Relaxed structures: Im-3m Nb(110) on I4/mmm Li2CN2(101)

11 cells of Nb(110) on 5 of Li2CN2(101), with [3-31] along [1-3-1]; the film is strained by +2.3% and −0.5% in the plane and −1.2% along its normal. The learned potential PET-MAD placed the film on the substrate, for up to three pairs of terminations. DFT then relaxed up to 6 Å on each side of the interface, with the rest of the substrate held and the rest of the film rigid, and the same atoms of each slab alone.

The interface (C30Li60N60Nb55), relaxed in r2SCAN+rVV10:
205
Lattice="5.4528 4.7268 0 -7.2704 9.4536 0 0 0 43.2" pbc="T T F"
Li -1.818 4.276 6.679
Li 1.818 4.276 6.679
Li -3.635 9.003 6.679
Li 0 9.003 6.679
Li -1.818 13.73 6.679
N 0.003 3.525 6.971
N 3.638 3.525 6.971
N -5.45 8.252 6.971
N -1.815 8.252 6.971
N 1.82 8.251 6.971
C 0.001 2.38 7.397
C -5.452 7.107 7.397
C -1.817 7.107 7.397
C 1.819 7.107 7.397
C -3.634 11.834 7.397
N 0 1.228 7.831
N -1.818 5.955 7.831
N 1.818 5.955 7.831
N -3.635 10.682 7.831
N 0 10.682 7.831
Li -3.634 5.126 8.233
Li 0.001 5.126 8.233
Li 3.636 5.126 8.233
Li -5.452 9.853 8.233
Li -1.817 9.853 8.233
Li -0.003 1.141 9.893
Li -1.82 5.868 9.893
Li 1.815 5.868 9.893
Li -3.638 10.595 9.893
Li -0.003 10.594 9.893
N -3.637 4.997 10.285
N -0.002 4.997 10.285
N 3.634 4.996 10.285
N -5.454 9.723 10.285
N -1.819 9.723 10.285
C -0.001 3.862 10.745
C 3.634 3.862 10.745
C -5.454 8.589 10.745
C -1.819 8.589 10.745
C 1.817 8.589 10.745
N 0 2.726 11.206
N -5.453 7.453 11.206
N -1.818 7.453 11.206
N 1.818 7.453 11.206
N -3.635 12.18 11.206
Li 1.818 1.848 11.572
Li -3.635 6.575 11.572
Li 0 6.575 11.572
Li 3.635 6.575 11.572
Li -1.818 11.302 11.572
Li 0 2.547 13.25
Li -5.453 7.274 13.25
Li -1.818 7.274 13.25
Li 1.818 7.274 13.25
Li -3.635 12.001 13.25
N 1.818 1.669 13.615
N -3.635 6.396 13.615
N 0 6.396 13.615
N 3.635 6.396 13.615
N -1.818 11.122 13.615
C -3.635 5.26 14.089
C 0 5.26 14.089
C 3.635 5.26 14.089
C -5.453 9.987 14.089
C -1.818 9.987 14.089
N 0 4.124 14.562
N 3.635 4.124 14.562
N -5.453 8.851 14.562
N -1.818 8.851 14.562
N 1.818 8.851 14.562
Li -1.818 3.246 14.928
Li 1.818 3.246 14.928
Li -3.635 7.973 14.928
Li 0 7.973 14.928
Li -1.818 12.7 14.928
Li 0 3.945 16.605
Li 3.635 3.945 16.605
Li -5.453 8.672 16.605
Li -1.818 8.672 16.605
Li 1.818 8.672 16.605
N -1.818 3.067 16.971
N 1.818 3.067 16.971
N -3.635 7.794 16.971
N 0 7.794 16.971
N -1.818 12.52 16.971
C 1.818 1.931 17.444
C -3.635 6.658 17.444
C 0 6.658 17.444
C 3.635 6.658 17.444
C -1.818 11.385 17.444
N -3.635 5.522 17.917
N 0 5.522 17.917
N 3.635 5.522 17.917
N -5.453 10.249 17.917
N -1.818 10.249 17.917
Li -1.818 4.644 18.283
Li 1.818 4.644 18.283
Li -3.635 9.371 18.283
Li 0 9.371 18.283
Li -1.818 14.098 18.283
Li -3.635 5.343 19.961
Li 0 5.343 19.961
Li 3.635 5.343 19.961
Li -5.453 10.07 19.961
Li -1.818 10.07 19.961
N -1.82 4.501 20.342
N 1.822 4.498 20.335
N -3.637 9.222 20.343
N -0.014 9.194 20.305
N -1.807 13.876 20.343
C -1.787 3.349 20.767
C 1.801 3.358 20.791
C -3.697 8.067 20.756
C 0.012 8.06 20.77
C -1.789 12.76 20.857
N -3.745 6.912 21.165
N 0.036 6.928 21.244
N 3.695 6.925 21.191
N 1.784 2.222 21.253
N -1.781 11.642 21.37
Li 0.031 1.283 21.644
Li 1.858 6.108 21.619
Li -1.846 6.177 21.555
Li -3.654 10.835 21.646
Li -0.046 10.673 21.69
Li -3.759 6.793 23.149
Li 3.736 6.899 23.206
Li 1.778 2.248 23.329
Li 0.007 6.845 23.285
Li -1.863 11.459 23.449
N -1.872 6.272 23.599
N 0.042 1.252 23.742
N 1.864 6.173 23.702
N -3.726 10.837 23.692
C -1.732 5.073 23.867
C -3.892 9.633 23.898
N 0.022 10.388 23.85
N -1.589 3.891 24.114
N -4.046 8.442 24.084
C -0.035 0.174 24.314
C 1.879 5.084 24.27
N 1.881 3.979 24.82
C 0.343 9.771 24.858
N -1.928 13.251 24.873
Li -0.012 3.041 24.979
Li -5.562 7.606 24.963
Li -2.474 7.609 24.963
Li 2.3 7.802 25.018
Li -3.732 12.323 24.994
N 0.715 9.1 25.856
Nb 2.191 4.212 27.244
Nb -2.019 13.203 27.212
Nb 0.763 7.318 27.432
Nb 1.028 1.656 27.533
Nb -0.547 4.701 27.496
Nb -3.257 5.167 27.484
Nb -0.568 10.353 27.485
Nb 3.534 6.769 27.629
Nb -4.643 8.142 27.613
Nb -3.33 10.766 27.561
Nb -1.938 7.701 27.687
Nb 3.092 2.809 29.689
Nb 0.276 3.186 29.706
Nb 4.394 5.311 29.702
Nb 1.564 5.739 29.72
Nb -5.501 9.661 29.744
Nb -2.536 3.616 29.76
Nb -1.193 6.187 29.77
Nb -3.992 6.647 29.79
Nb 0.142 8.801 29.758
Nb -2.665 9.267 29.816
Nb -1.36 11.836 29.768
Nb 1.035 1.704 32.045
Nb 2.357 4.283 32.045
Nb -0.452 4.712 32.045
Nb -3.261 5.142 32.045
Nb 3.679 6.861 32.045
Nb 0.87 7.291 32.045
Nb -1.939 7.72 32.045
Nb -4.748 8.15 32.045
Nb -0.617 10.299 32.045
Nb -3.426 10.728 32.045
Nb -2.104 13.307 32.045
Nb 3.103 2.779 34.368
Nb 0.294 3.208 34.368
Nb -2.515 3.638 34.368
Nb 4.425 5.357 34.368
Nb 1.616 5.786 34.368
Nb -1.193 6.216 34.368
Nb -4.002 6.646 34.368
Nb 0.129 8.794 34.368
Nb -2.68 9.224 34.368
Nb -5.489 9.654 34.368
Nb -1.358 11.802 34.368
Nb 1.04 1.702 36.571
Nb 2.362 4.28 36.571
Nb -0.448 4.71 36.571
Nb -3.256 5.14 36.571
Nb 3.683 6.859 36.571
Nb 0.874 7.288 36.571
Nb -1.935 7.718 36.571
Nb -4.744 8.148 36.571
Nb -0.613 10.296 36.571
Nb -3.422 10.726 36.571
Nb -2.1 13.304 36.571

The strained slab of Im-3m Nb(110) alone (Nb55), relaxed in r2SCAN+rVV10:
55
Lattice="5.4528 4.7268 0 -7.2704 9.4536 0 0 0 22.4" pbc="T T F"
Nb 0.771 1.372 6.676
Nb 2.093 3.95 6.676
Nb -0.716 4.38 6.676
Nb -3.525 4.809 6.676
Nb 3.415 6.528 6.676
Nb 0.606 6.958 6.676
Nb -2.203 7.388 6.676
Nb -5.012 7.817 6.676
Nb -0.881 9.966 6.676
Nb -3.69 10.396 6.676
Nb -2.368 12.974 6.676
Nb 0.026 2.877 8.878
Nb 4.157 5.026 8.878
Nb 1.347 5.456 8.878
Nb -1.462 5.885 8.878
Nb -4.271 6.315 8.878
Nb 2.669 8.034 8.878
Nb -0.14 8.464 8.878
Nb -2.949 8.893 8.878
Nb -5.758 9.323 8.878
Nb -1.627 11.472 8.878
Nb -4.436 11.901 8.878
Nb 0.768 1.373 11.198
Nb 2.09 3.951 11.198
Nb -0.719 4.381 11.198
Nb -3.528 4.811 11.198
Nb 3.412 6.529 11.198
Nb 0.603 6.959 11.198
Nb -2.207 7.389 11.198
Nb -5.016 7.819 11.198
Nb -0.885 9.967 11.198
Nb -3.694 10.397 11.198
Nb -2.372 12.975 11.198
Nb 0.026 2.877 13.522
Nb 4.157 5.025 13.522
Nb 1.348 5.455 13.522
Nb -1.461 5.885 13.522
Nb -4.27 6.314 13.522
Nb 2.67 8.033 13.522
Nb -0.139 8.463 13.522
Nb -2.948 8.893 13.522
Nb -5.757 9.322 13.522
Nb -1.626 11.471 13.522
Nb -4.435 11.901 13.522
Nb 0.772 1.371 15.724
Nb 2.094 3.949 15.724
Nb -0.715 4.379 15.724
Nb -3.524 4.808 15.724
Nb 3.416 6.527 15.724
Nb 0.607 6.957 15.724
Nb -2.202 7.387 15.724
Nb -5.011 7.816 15.724
Nb -0.88 9.965 15.724
Nb -3.689 10.395 15.724
Nb -2.368 12.973 15.724
